Relaxed point defects in TaSb11Li4O32 (Fmmm)

Each is one defect in a periodic cell, named by the atoms that it adds and removes. Nearby atoms may have rearranged, and its site needn't be the most stable one. Unless it was free, the lattice is the bulk crystal's, which may come from another functional.

One O vacancy (Li8O63Sb22Ta2, charge +2), loosely relaxed in r2SCAN:
95
Lattice="6.7075 6.4919 0 -6.7075 6.4919 0 0 0 12.3368" pbc="T T T"
Ta 0.001 0 0.007
O -1.325 3.281 0.007
O 1.308 3.305 0.008
O 2.109 6.492 0.007
O 4.625 6.492 0.019
O -1.325 9.703 0.007
O 1.308 9.68 0.008
O 0.046 1.298 1.49
Sb -0.007 3.265 1.466
O -0.054 5.24 1.496
Sb -3.189 6.493 1.455
O -0.054 7.745 1.496
Sb -0.007 9.72 1.466
O 0.046 11.687 1.49
O 3.36 4.506 1.585
Sb 3.354 6.492 1.607
O 3.359 8.479 1.586
O -3.536 4.611 1.668
O -3.538 8.372 1.669
O -1.306 3.281 3.084
O 1.254 3.295 3.084
Sb 3.329 3.273 3.085
O -2.131 6.492 3.089
Li 0.072 6.493 3.104
O 2.053 6.492 3.089
O 4.65 6.492 3.076
Li 6.509 6.498 3.058
O -1.306 9.704 3.084
O 1.254 9.69 3.084
Sb 3.329 9.712 3.086
O -3.523 4.607 4.505
O -3.524 8.377 4.504
O 0.068 1.26 4.618
O 3.351 4.508 4.584
Sb 3.368 6.492 4.557
O 3.351 8.476 4.584
O 0.069 11.725 4.618
Sb -0.003 3.24 4.701
O -0.04 5.203 4.73
Sb -3.193 6.492 4.718
O -0.04 7.782 4.73
Sb -0.003 9.745 4.701
Sb -6.689 6.492 6.135
O 4.652 6.492 6.137
O -1.324 3.202 6.154
O 1.309 3.226 6.164
Li 3.332 3.267 6.201
O -4.585 6.492 6.175
O -2.035 6.492 6.249
Ta 0.107 6.492 6.206
O 2.139 6.492 6.169
Li 3.331 9.719 6.201
O -1.324 9.783 6.154
O 1.309 9.759 6.164
O 0.011 1.256 7.636
Sb -0.004 3.215 7.636
O 0.016 5.176 7.608
O 0.016 7.809 7.608
Sb -0.004 9.77 7.637
O 0.011 11.729 7.636
O -3.356 4.527 7.767
O 3.383 4.529 7.762
Sb -3.374 6.492 7.822
Sb 3.422 6.492 7.794
O -3.356 8.457 7.766
O 3.384 8.455 7.762
O -2.034 6.492 9.245
Li 0.024 6.492 9.243
O 2.076 6.492 9.23
O -1.264 3.238 9.255
O 1.269 3.237 9.25
Sb 3.353 3.252 9.253
Li -6.704 6.492 9.256
O -4.7 6.492 9.261
O 4.716 6.492 9.274
O -1.264 9.746 9.255
O 1.269 9.748 9.25
Sb 3.353 9.732 9.253
O -3.354 4.528 10.74
O 3.361 4.529 10.742
Sb -3.362 6.492 10.682
Sb 3.374 6.492 10.711
O -3.354 8.457 10.741
O 3.361 8.456 10.742
O 0.025 5.233 10.829
O 0.025 7.752 10.829
O 0.016 1.315 10.939
Sb 0.001 3.277 10.867
Sb 0.001 9.707 10.867
O 0.016 11.67 10.938
Li 3.331 3.263 12.306
O -4.569 6.492 12.328
O -2.019 6.493 12.262
Sb 0.073 6.492 12.321
Li 3.331 9.721 12.306

One O vacancy (Li8O63Sb22Ta2, charge +1, atomic moments summing to 0.7 μB), loosely relaxed in r2SCAN:
95
Lattice="6.7075 6.4919 0 -6.7075 6.4919 0 0 0 12.3368" pbc="T T T"
O -1.319 3.273 0.011
O 4.624 6.492 0.007
O -1.318 9.711 0.011
O 0.049 1.295 1.482
Sb 0.006 3.263 1.468
O -0.022 5.231 1.496
O -0.022 7.754 1.496
Sb 0.005 9.722 1.469
O 0.049 11.689 1.481
O 3.361 4.524 1.582
Sb -3.279 6.493 1.564
Sb 3.345 6.492 1.599
O 3.361 8.461 1.582
O -3.476 4.549 1.651
O -3.476 8.436 1.651
O -1.283 3.252 3.085
O 1.263 3.293 3.083
Sb 3.345 3.283 3.084
O -2.022 6.492 3.093
Li 0.078 6.493 3.104
O 2.051 6.492 3.09
O 4.644 6.492 3.077
Li 6.517 6.495 3.058
O -1.283 9.733 3.085
O 1.264 9.692 3.083
Sb 3.345 9.702 3.084
O -3.467 4.549 4.519
O -3.467 8.436 4.518
O 0.072 1.257 4.627
O 3.352 4.524 4.587
Sb -3.28 6.492 4.612
Sb 3.358 6.492 4.565
O 3.352 8.461 4.587
O 0.072 11.727 4.627
Sb 0.01 3.232 4.697
O -0.011 5.193 4.734
O -0.012 7.792 4.734
Sb 0.01 9.752 4.696
O -1.317 3.196 6.149
Sb -6.684 6.492 6.148
O 4.651 6.492 6.148
O -1.317 9.788 6.149
O 1.312 3.221 6.174
Li 3.338 3.267 6.195
O -4.61 6.492 6.189
O -2.08 6.492 6.18
Ta 0.053 6.492 6.19
O 2.114 6.492 6.178
Li 3.337 9.718 6.195
O 1.311 9.764 6.173
O -0.001 1.261 7.648
Sb -0.008 3.219 7.637
O -0.007 5.178 7.608
O -0.007 7.806 7.607
Sb -0.008 9.766 7.637
O -0.001 11.724 7.648
O -3.349 4.524 7.766
O 3.376 4.528 7.764
Sb -3.368 6.492 7.797
Sb 3.401 6.492 7.785
O -3.349 8.46 7.766
O 3.376 8.457 7.765
O -2.04 6.492 9.244
Li 0.01 6.492 9.243
O 2.063 6.492 9.234
O -1.268 3.239 9.254
O 1.266 3.243 9.251
Sb 3.351 3.248 9.253
Li -6.703 6.492 9.255
O -4.682 6.492 9.262
O 4.698 6.492 9.271
O -1.269 9.746 9.254
O 1.266 9.741 9.251
Sb 3.351 9.736 9.253
O -3.348 4.524 10.74
O 3.357 4.528 10.739
Sb -3.352 6.492 10.71
Sb 3.361 6.492 10.72
O -3.348 8.46 10.74
O 3.357 8.457 10.74
O -0.003 5.233 10.834
O -0.003 7.751 10.834
O 0.006 1.316 10.924
Sb -0.005 3.277 10.868
Sb -0.005 9.707 10.866
O 0.006 11.668 10.925
O 1.311 3.298 12.334
Li 3.338 3.268 12.309
Ta -6.693 6.493 12.333
O -4.597 6.493 12.312
O -2.066 6.493 12.333
Sb 0.028 6.492 12.332
O 2.086 6.492 12.334
O 1.311 9.687 12.334
Li 3.338 9.717 12.309

One Li vacancy (Li7O64Sb22Ta2, charge -1), loosely relaxed in r2SCAN:
95
Lattice="6.7075 6.4919 0 -6.7075 6.4919 0 0 0 12.3368" pbc="T T T"
Li -3.355 3.247 0.002
Li 3.354 3.247 0.002
O -1.319 3.306 0
O -4.604 6.494 0.006
O 4.603 6.493 0.006
O -1.317 9.679 0
Ta -0.001 0.002 0.065
O 0 1.351 1.39
O 0.003 11.635 1.389
Sb 0 3.287 1.471
O 0.001 5.242 1.494
O 0 7.744 1.493
Sb -0.001 9.7 1.472
O -3.343 4.521 1.593
O 3.337 4.521 1.593
Sb -3.343 6.493 1.622
Sb 3.341 6.493 1.62
O -3.339 8.465 1.594
O 3.338 8.465 1.594
Sb -3.354 3.248 3.084
Sb 3.354 3.247 3.084
O -1.27 3.264 3.083
O 1.27 3.263 3.083
O -4.649 6.495 3.068
O -2.019 6.492 3.098
Li 0.001 6.493 3.1
O 2.02 6.495 3.099
O 4.646 6.492 3.068
O -1.269 9.724 3.084
O 1.268 9.722 3.084
Sb -3.372 6.493 4.544
Sb 3.373 6.493 4.547
O -3.35 4.522 4.574
O 3.348 4.521 4.574
O -3.347 8.465 4.573
O 3.35 8.465 4.573
O -0.001 1.281 4.679
Sb 0 3.211 4.701
O 0 5.179 4.739
O -0.001 7.807 4.739
Sb -0.001 9.776 4.702
O -0.001 11.705 4.68
Sb -0.001 0.001 6.132
Li -3.354 3.247 6.166
O -1.318 3.226 6.175
O 1.318 3.225 6.174
Li 3.354 3.247 6.166
O -4.625 6.493 6.167
O -2.097 6.493 6.165
Ta -0.001 6.492 6.168
O 2.096 6.494 6.166
O 4.624 6.493 6.169
O -1.319 9.759 6.175
O 1.319 9.759 6.174
Sb 0 3.221 7.634
O 0.001 5.185 7.611
O 0 7.8 7.611
Sb -0.001 9.765 7.633
O 0 1.26 7.66
O 0.001 11.725 7.66
O -3.354 4.525 7.766
O 3.352 4.525 7.765
Sb -3.362 6.493 7.772
Sb 3.362 6.493 7.773
O -3.354 8.461 7.766
O 3.353 8.462 7.766
O -2.046 6.493 9.245
Li -0.001 6.493 9.236
O 2.045 6.494 9.246
O -1.27 9.739 9.25
Li 0 -0.001 9.268
Sb -3.354 3.248 9.252
O -1.27 3.247 9.25
O 1.269 3.247 9.252
Sb 3.353 3.249 9.251
O -4.666 6.493 9.258
O 4.666 6.493 9.257
O 1.269 9.739 9.251
O -3.36 4.525 10.738
O 3.36 4.525 10.738
Sb -3.354 6.493 10.732
Sb 3.355 6.493 10.731
O -3.359 8.462 10.737
O 3.36 8.462 10.738
O -0.001 5.219 10.826
O -0.003 7.765 10.827
O -0.001 1.298 10.889
Sb -0.001 3.246 10.874
Sb -0.002 9.739 10.873
O 0 11.687 10.889
O 1.317 3.306 12.335
O -2.075 6.493 12.333
Sb -0.001 6.49 12.317
O 2.074 6.494 12.332
O 1.316 9.676 12.335

One Ta vacancy (Li8O64Sb22Ta, charge -5), loosely relaxed in r2SCAN:
95
Lattice="6.7075 6.4919 0 -6.7075 6.4919 0 0 0 12.3368" pbc="T T T"
Li -3.353 3.246 -0.001
O -1.333 3.349 0.001
O -4.566 6.492 0.001
O -2.044 6.492 0.001
Sb 0.001 6.491 -0.001
O -1.333 9.635 0.001
Li -3.352 9.738 0
Sb 0.003 3.208 1.45
O 0.002 5.208 1.511
O 0.003 7.775 1.511
Sb 0.002 9.774 1.451
O -3.375 4.516 1.642
O 3.379 4.517 1.641
Sb -3.441 6.492 1.571
Sb 3.445 6.492 1.569
O -3.375 8.468 1.642
O 3.378 8.468 1.641
O 0.006 1.403 1.7
O 0.007 11.58 1.702
Li -6.703 6.492 2.928
Sb -3.351 3.245 3.117
O -4.675 6.492 3.117
O -2.071 6.492 3.068
Li 0.003 6.491 3.055
O 2.077 6.492 3.067
O 4.68 6.492 3.114
Sb -3.351 9.738 3.117
O -1.308 3.359 3.174
O 1.313 3.363 3.176
O -1.308 9.624 3.175
O 1.314 9.62 3.177
Sb -3.362 6.492 4.543
Sb 3.368 6.492 4.542
O -3.377 4.531 4.615
O 3.385 4.531 4.615
O -3.378 8.453 4.616
O 3.385 8.453 4.616
O 0.002 1.268 4.687
Sb 0.002 3.227 4.686
O -0.001 5.196 4.744
O 0 7.787 4.744
Sb 0.002 9.756 4.688
O 0.001 11.716 4.686
Li -3.351 3.246 6.168
O -1.303 3.23 6.169
O 1.307 3.232 6.168
Li 3.355 3.246 6.168
Sb -6.706 6.492 6.169
O -4.627 6.491 6.168
O -2.096 6.492 6.169
Ta 0.002 6.492 6.168
O 2.099 6.492 6.167
O 4.631 6.492 6.168
O -1.304 9.753 6.169
O 1.308 9.753 6.168
O 0.002 5.196 7.593
O 0.004 7.788 7.593
Sb 0.002 9.757 7.649
O 0.003 1.268 7.651
Sb 0.003 3.227 7.651
O -3.38 4.531 7.72
O 3.381 4.531 7.72
O -3.382 8.453 7.72
O 3.38 8.453 7.72
O 0.002 11.717 7.651
Sb -3.364 6.492 7.794
Sb 3.364 6.492 7.793
Sb -3.352 3.246 9.219
O -1.31 3.363 9.16
O 1.312 3.361 9.162
O -4.677 6.491 9.222
O 4.678 6.493 9.218
O -1.31 9.619 9.159
O 1.312 9.625 9.161
Sb -3.353 9.738 9.219
O -2.073 6.492 9.269
Li 0.001 6.492 9.281
O 2.075 6.491 9.269
Li 0 -0.001 9.402
O -0.001 1.403 10.633
O -0.006 11.58 10.632
O -3.375 4.516 10.695
O 3.38 4.516 10.694
O -3.376 8.467 10.695
O 3.378 8.467 10.694
O 0 5.208 10.825
Sb -3.442 6.492 10.766
Sb 3.445 6.492 10.765
O 0.001 7.775 10.825
Sb 0.001 3.207 10.886
Sb 0 9.775 10.884
O 1.337 3.35 12.335
O 2.046 6.492 12.336
O 4.57 6.492 12.335
O 1.336 9.635 12.334

One Ta vacancy (Li8O64Sb22Ta, charge -4, atomic moments summing to 0.8 μB), loosely relaxed in r2SCAN:
95
Lattice="6.7075 6.4919 0 -6.7075 6.4919 0 0 0 12.3368" pbc="T T T"
Li -3.352 3.246 0
Li 3.355 3.246 0
O -1.327 3.334 0.004
O -2.033 6.492 0.003
Sb 0.002 6.492 0
O 4.554 6.492 0.002
O -1.327 9.65 0.004
Sb 0.005 3.228 1.454
O 0.005 5.212 1.512
O 0.006 7.772 1.512
Sb 0.005 9.756 1.455
O -3.367 4.516 1.635
O 3.368 4.516 1.636
Sb -3.431 6.492 1.573
Sb 3.424 6.492 1.571
O -3.367 8.467 1.635
O 3.367 8.467 1.636
O 0.022 1.388 1.669
O 0.023 11.594 1.669
Li -0.001 0.001 2.943
Sb -3.351 3.246 3.109
O -4.677 6.491 3.113
O -2.068 6.492 3.067
Li 0.001 6.492 3.061
O 2.07 6.492 3.071
O 4.676 6.492 3.108
Sb -3.352 9.737 3.109
O -1.295 3.33 3.154
O 1.299 3.332 3.156
O -1.295 9.654 3.154
O 1.299 9.652 3.156
Sb -3.359 6.492 4.542
Sb 3.364 6.492 4.544
O -3.369 4.528 4.607
O 3.375 4.528 4.606
O -3.369 8.456 4.607
O 3.374 8.456 4.607
O 0.001 1.267 4.682
Sb 0.001 3.229 4.69
O 0.001 5.194 4.741
O 0.001 7.789 4.741
Sb 0.001 9.754 4.691
O 0.001 11.715 4.682
Li -3.352 3.246 6.168
O -1.306 3.225 6.168
O 1.31 3.226 6.167
Sb -6.706 6.492 6.168
O -4.628 6.491 6.168
O -2.095 6.492 6.168
Ta 0.002 6.492 6.168
O 2.098 6.492 6.168
O 4.632 6.492 6.169
Li -3.352 9.738 6.168
O -1.306 9.758 6.169
O 1.31 9.758 6.167
Sb 0.003 3.229 7.646
O 0.002 5.194 7.595
O 0.003 7.789 7.595
Sb 0.003 9.754 7.645
O 0.004 1.267 7.654
O -3.37 4.528 7.729
O 3.373 4.528 7.729
O -3.371 8.456 7.729
O 3.372 8.456 7.729
O 0.003 11.716 7.654
Sb -3.359 6.492 7.792
Sb 3.362 6.492 7.793
Sb -3.352 3.245 9.227
Sb 3.355 3.246 9.227
O -1.295 3.331 9.18
O 1.299 3.33 9.182
O -4.672 6.491 9.228
O 4.679 6.492 9.223
O -1.296 9.651 9.179
O 1.298 9.655 9.182
O -2.067 6.492 9.266
Li 0.002 6.492 9.275
O 2.072 6.491 9.269
Li -6.703 6.492 9.39
O -0.016 1.388 10.665
O -3.364 4.516 10.7
O 3.371 4.517 10.7
O -3.364 8.467 10.7
O 3.37 8.467 10.701
O -0.021 11.594 10.665
O -0.002 5.212 10.824
Sb -3.421 6.492 10.766
Sb 3.433 6.492 10.764
O -0.002 7.772 10.824
Sb -0.001 3.228 10.882
Sb -0.002 9.756 10.88
O 1.331 3.335 12.332
O -4.552 6.491 12.334
O 2.036 6.492 12.334
O 1.33 9.651 12.331

One Sb vacancy (Li8O64Sb21Ta2, charge -5), loosely relaxed in r2SCAN:
95
Lattice="6.7075 6.4919 0 -6.7075 6.4919 0 0 0 12.3368" pbc="T T T"
O -4.596 6.493 0.005
Sb -0.001 6.473 0.012
O 4.597 6.496 0.004
Li -3.309 9.737 0.002
Li 3.309 9.736 0
Ta 0 0.123 0.066
O 0.002 1.238 1.43
O -0.004 5.262 1.392
O 0 7.824 1.514
Sb 0 9.749 1.479
O -0.001 11.661 1.491
O -3.437 4.529 1.629
O 3.442 4.53 1.63
Sb -3.328 6.485 1.608
Sb 3.33 6.486 1.608
O -3.253 8.446 1.635
O 3.254 8.446 1.635
Li 0.001 0.067 3.02
Li 0.002 6.344 2.982
Sb -3.27 3.243 3.112
Sb 3.271 3.243 3.112
O -2.033 6.426 3.106
O 2.033 6.426 3.105
O -4.656 6.548 3.08
O 4.657 6.55 3.08
O -1.282 9.748 3.122
O 1.283 9.748 3.122
O -1.36 3.235 3.249
O 1.362 3.235 3.25
Sb 0.001 3.205 4.62
O -3.449 4.541 4.612
O 3.449 4.542 4.611
Sb -3.359 6.49 4.552
Sb 3.36 6.49 4.551
O -3.25 8.437 4.612
O 3.25 8.437 4.612
O 0.001 1.227 4.693
O 0.001 7.801 4.742
Sb 0 9.756 4.688
O 0 11.717 4.691
O 0 5.191 4.753
Li -3.343 3.244 6.163
O -1.294 3.202 6.17
O 1.295 3.204 6.17
Li 3.343 3.245 6.163
O -4.627 6.506 6.178
O -2.095 6.47 6.175
Ta 0.001 6.472 6.157
O 2.096 6.468 6.175
O 4.628 6.508 6.177
O -1.304 9.768 6.174
O 1.304 9.77 6.174
Sb 0 12.982 6.181
O -0.001 5.196 7.603
O 0.001 7.787 7.615
Sb 0 9.741 7.648
O 0.002 1.243 7.669
Sb 0 3.22 7.66
O -3.398 4.532 7.742
O 3.404 4.533 7.741
O -3.308 8.454 7.737
O 3.305 8.454 7.737
O -0.002 11.711 7.667
Sb -3.357 6.494 7.78
Sb 3.358 6.494 7.779
Sb -3.288 3.246 9.239
O -1.292 3.246 9.194
Sb 3.289 3.246 9.238
O 1.293 3.25 9.194
O -2.048 6.437 9.235
O 2.048 6.429 9.234
O -4.673 6.558 9.234
O 4.673 6.564 9.235
O -1.281 9.712 9.215
O 1.281 9.717 9.213
Li 0.001 0.018 9.324
Li 0 6.464 9.269
O -3.494 4.546 10.683
O 3.499 4.546 10.682
Sb -3.371 6.493 10.719
Sb 3.37 6.494 10.72
O -3.241 8.443 10.686
O 3.225 8.441 10.683
O -0.007 5.258 10.807
O 0.002 7.783 10.848
O -0.001 11.662 10.832
O 0.01 1.301 10.882
Sb 0.001 9.759 10.863
Sb -0.001 3.299 11.262
O -1.592 3.245 12.143
O 1.588 3.274 12.152
O -2.119 6.517 12.306
O 2.118 6.514 12.307
O -1.311 9.716 12.333
O 1.311 9.718 12.334

One Sb vacancy (Li8O64Sb21Ta2, charge -4, atomic moments summing to 0.8 μB), loosely relaxed in r2SCAN:
95
Lattice="6.7075 6.4919 0 -6.7075 6.4919 0 0 0 12.3368" pbc="T T T"
O -4.597 6.501 0.006
O 4.597 6.502 0.007
O -1.311 9.694 0.001
O 1.313 9.696 0
Li -3.315 9.756 0.017
Li 3.312 9.76 0.021
Ta 0.001 0.117 0.089
O -0.019 5.158 1.285
O 0 1.23 1.447
O 0.002 7.779 1.5
Sb 0.001 9.723 1.483
O 0 11.646 1.476
O -3.425 4.531 1.622
O 3.427 4.531 1.622
Sb -3.334 6.491 1.613
Sb 3.334 6.49 1.613
O -3.268 8.451 1.626
O 3.268 8.451 1.626
Li 0 0.059 3.036
Li -0.001 6.259 2.959
Sb -3.269 3.244 3.113
Sb 3.269 3.243 3.112
O -2.027 6.425 3.097
O 2.025 6.422 3.096
O -4.655 6.545 3.083
O 4.654 6.546 3.083
O -1.279 9.735 3.113
O 1.28 9.736 3.113
O -1.359 3.243 3.245
O 1.359 3.246 3.244
Sb 0.001 3.201 4.615
O -3.449 4.541 4.611
O 3.451 4.541 4.61
Sb -3.355 6.489 4.552
Sb 3.354 6.488 4.552
O -3.249 8.435 4.608
O 3.248 8.434 4.608
O 0.001 1.226 4.698
Sb 0.001 9.757 4.689
O -0.001 11.716 4.692
O -0.001 5.19 4.752
O 0 7.803 4.751
Li -3.344 3.245 6.164
O -1.297 3.203 6.169
O 1.298 3.204 6.168
Li 3.346 3.246 6.164
O -4.626 6.505 6.183
O -2.097 6.474 6.181
Ta 0 6.474 6.153
O 2.097 6.473 6.181
O 4.626 6.507 6.183
O -1.304 9.771 6.178
O 1.306 9.772 6.178
Sb 0 12.981 6.186
Sb 0.001 3.224 7.643
O -0.001 5.195 7.611
O 0.002 7.789 7.618
Sb 0.001 9.742 7.648
O 0 1.25 7.678
O -3.328 8.463 7.749
O -0.001 11.711 7.674
O -3.374 4.535 7.754
O 3.379 4.536 7.754
Sb -3.361 6.5 7.784
Sb 3.362 6.499 7.783
O 3.328 8.463 7.751
Sb -3.306 3.253 9.244
O -1.277 3.252 9.229
O 1.28 3.253 9.221
Sb 3.307 3.252 9.244
O -4.678 6.543 9.24
O -2.054 6.472 9.245
Li 0 6.484 9.236
O 2.055 6.472 9.247
O 4.677 6.546 9.241
O -1.283 9.715 9.225
O 1.285 9.717 9.226
Li -0.001 0.012 9.321
O -3.46 4.546 10.701
O 3.467 4.545 10.7
Sb -3.377 6.501 10.722
Sb 3.377 6.498 10.724
O -3.307 8.46 10.714
O 3.315 8.462 10.719
O -0.006 5.259 10.764
O 0.002 7.786 10.828
O -0.001 11.668 10.842
O -0.007 1.324 10.887
Sb 0 9.766 10.87
Sb 0.009 3.305 11.091
O -1.516 3.283 12.186
O 1.521 3.279 12.171
O -2.112 6.516 12.304
Sb -0.002 6.482 12.312
O 2.109 6.511 12.306

One interstitial O atom (Li8O65Sb22Ta2, charge -2), loosely relaxed in r2SCAN:
97
Lattice="6.7075 6.4919 0 -6.7075 6.4919 0 0 0 12.3368" pbc="T T T"
Sb -0.014 6.473 0.007
Li -3.318 9.715 0.02
O -1.295 9.704 0.007
O 1.335 9.687 0.006
Ta -6.546 6.584 0.099
O -5.252 7.566 1.18
O -0.758 1.367 1.342
Sb -0.011 3.175 1.422
O 0.032 5.178 1.489
O 0.034 7.748 1.51
Sb 0.015 9.71 1.476
O 0.03 11.661 1.468
O -3.416 4.544 1.616
O 3.347 4.527 1.612
Sb 3.398 6.502 1.581
Sb -3.558 6.558 1.568
O -3.027 8.493 1.645
O 3.297 8.47 1.595
O -2.081 6.432 3.013
O 1.279 3.182 3.065
Sb -3.335 3.263 3.075
O -1.261 3.294 3.098
O 4.679 6.431 3.095
Li -0.03 6.451 3.051
O 2.065 6.485 3.074
Sb -3.313 9.732 3.086
O 1.289 9.717 3.11
O -1.224 9.774 3.123
Li 0.002 12.971 3.068
O -4.678 6.412 3.234
Sb -3.282 6.456 4.535
Sb 3.368 6.475 4.537
O -3.288 4.481 4.613
O 3.341 4.501 4.588
O -3.289 8.438 4.575
O 3.385 8.439 4.556
O -0.02 1.246 4.665
Sb 0.013 3.208 4.664
O 0.037 5.169 4.725
O 0.017 7.777 4.729
Sb 0.028 9.738 4.701
O 0.001 11.696 4.688
Li -3.314 3.208 6.139
O 1.344 3.173 6.129
O -1.274 3.191 6.161
Sb -6.671 6.471 6.159
O -4.594 6.464 6.158
O -2.048 6.465 6.164
Ta 0.04 6.469 6.164
O 2.124 6.462 6.163
O 4.654 6.455 6.16
Li -3.324 9.691 6.156
O -1.284 9.739 6.179
O 1.341 9.752 6.17
Sb 0.052 3.191 7.613
O 0.053 5.152 7.584
O 0.05 7.78 7.599
Sb 0.03 9.74 7.646
O 0.045 1.232 7.656
O -3.31 4.469 7.716
Sb -3.339 6.438 7.747
O -3.345 8.416 7.743
O 3.378 8.398 7.715
O 0.021 11.698 7.661
O 3.378 4.468 7.751
Sb 3.399 6.429 7.77
O -1.223 3.19 9.184
O 1.302 3.226 9.221
O -4.614 6.41 9.221
O 2.073 6.448 9.223
O 4.69 6.445 9.244
O -1.981 6.481 9.17
Li 0.049 6.524 9.244
Sb -3.33 9.672 9.245
O -1.247 9.705 9.237
O 1.304 9.725 9.238
Sb 3.396 9.663 9.197
Li 0.031 12.947 9.321
O -3.165 4.433 10.62
O 3.353 4.46 10.71
Sb -3.26 6.396 10.675
Sb 3.373 6.432 10.731
O -3.345 8.383 10.718
O 3.377 8.402 10.698
Sb 0.003 3.289 10.833
O 0.028 5.257 10.777
O 0.008 7.782 10.848
O 0.041 1.33 10.899
Sb 0.021 9.765 10.884
O -0.036 11.694 10.893
O -4.536 6.004 12.076
Li -3.333 3.256 12.315
O 1.314 3.348 12.296
O -1.312 3.427 12.26
O 4.596 6.373 12.298
O -2.075 6.493 12.324
O 2.073 6.479 12.32

One interstitial O atom (Li8O65Sb22Ta2, charge -1, atomic moments summing to 0.9 μB), loosely relaxed in r2SCAN:
97
Lattice="6.7075 6.4919 0 -6.7075 6.4919 0 0 0 12.3368" pbc="T T T"
Ta -6.6 6.531 0.034
Li -3.323 9.714 0.001
O -5.358 7.566 1.121
Sb -0.022 3.262 1.442
O -0.608 1.36 1.478
O 0.029 5.225 1.496
O 0.039 7.757 1.5
Sb 0.016 9.714 1.463
O 0.023 11.664 1.45
O -3.403 4.517 1.605
O 3.344 4.504 1.596
Sb -3.495 6.508 1.581
Sb 3.376 6.477 1.595
O 3.368 8.449 1.596
O -3.115 8.458 1.608
O -2.071 6.431 3.026
Sb -3.338 3.243 3.081
O 1.274 3.18 3.053
O -1.263 3.317 3.1
O 4.671 6.406 3.089
Li -0.022 6.473 3.068
O 2.056 6.482 3.078
Sb -3.321 9.716 3.078
O 1.286 9.716 3.094
O -1.235 9.753 3.099
Li -0.007 12.926 3.094
O -4.673 6.429 3.186
Sb -3.296 6.45 4.541
Sb 3.368 6.461 4.543
O -3.31 4.481 4.599
O 3.334 4.489 4.575
O -3.301 8.429 4.562
O 3.388 8.428 4.556
O -0.016 1.241 4.66
Sb 0.014 3.203 4.675
O 0.042 5.164 4.724
O 0.014 7.773 4.721
Sb 0.021 9.732 4.696
O 0.006 11.692 4.678
O 1.344 3.167 6.135
Li 3.389 9.699 6.144
O -1.277 3.187 6.164
Sb -6.677 6.468 6.159
O -4.6 6.466 6.151
O -2.055 6.463 6.158
Ta 0.038 6.466 6.163
O 2.123 6.462 6.163
O 4.654 6.45 6.159
Li -3.327 9.692 6.155
O -1.289 9.743 6.171
O 1.338 9.749 6.16
Sb 0.049 3.192 7.618
O 0.053 5.151 7.585
O 0.046 7.78 7.594
Sb 0.029 9.739 7.635
O 0.044 1.232 7.658
O -3.317 4.478 7.723
Sb -3.342 6.447 7.745
O -3.344 8.421 7.749
O 3.38 8.406 7.726
O 0.028 11.697 7.659
O 3.375 4.475 7.753
Sb 3.397 6.438 7.772
O -1.227 3.202 9.2
O 1.299 3.225 9.238
O -4.605 6.425 9.237
O 4.696 6.449 9.248
O -1.972 6.477 9.165
Li 0.054 6.509 9.233
O 2.074 6.453 9.23
Sb -3.328 9.685 9.246
O -1.242 9.713 9.239
O 1.302 9.724 9.238
Sb 3.393 9.677 9.204
Li -6.669 6.46 9.295
O -3.194 4.449 10.647
O 3.365 4.474 10.721
Sb -3.236 6.415 10.671
Sb 3.378 6.446 10.725
O -3.33 8.396 10.723
O 3.381 8.413 10.706
Sb -0.001 3.293 10.839
O 0.012 5.255 10.796
O 0.017 7.772 10.833
O 0.013 1.331 10.91
Sb 0.027 9.745 10.87
O -0.005 11.684 10.884
O -4.513 6.099 12.124
Li -3.34 3.251 12.314
O -1.317 3.378 12.287
O 1.301 3.355 12.312
O 4.616 6.422 12.318
O -2.056 6.485 12.328
Sb 0 6.494 12.335
O 2.087 6.477 12.322
O -1.292 9.7 12.33
O 1.339 9.693 12.333
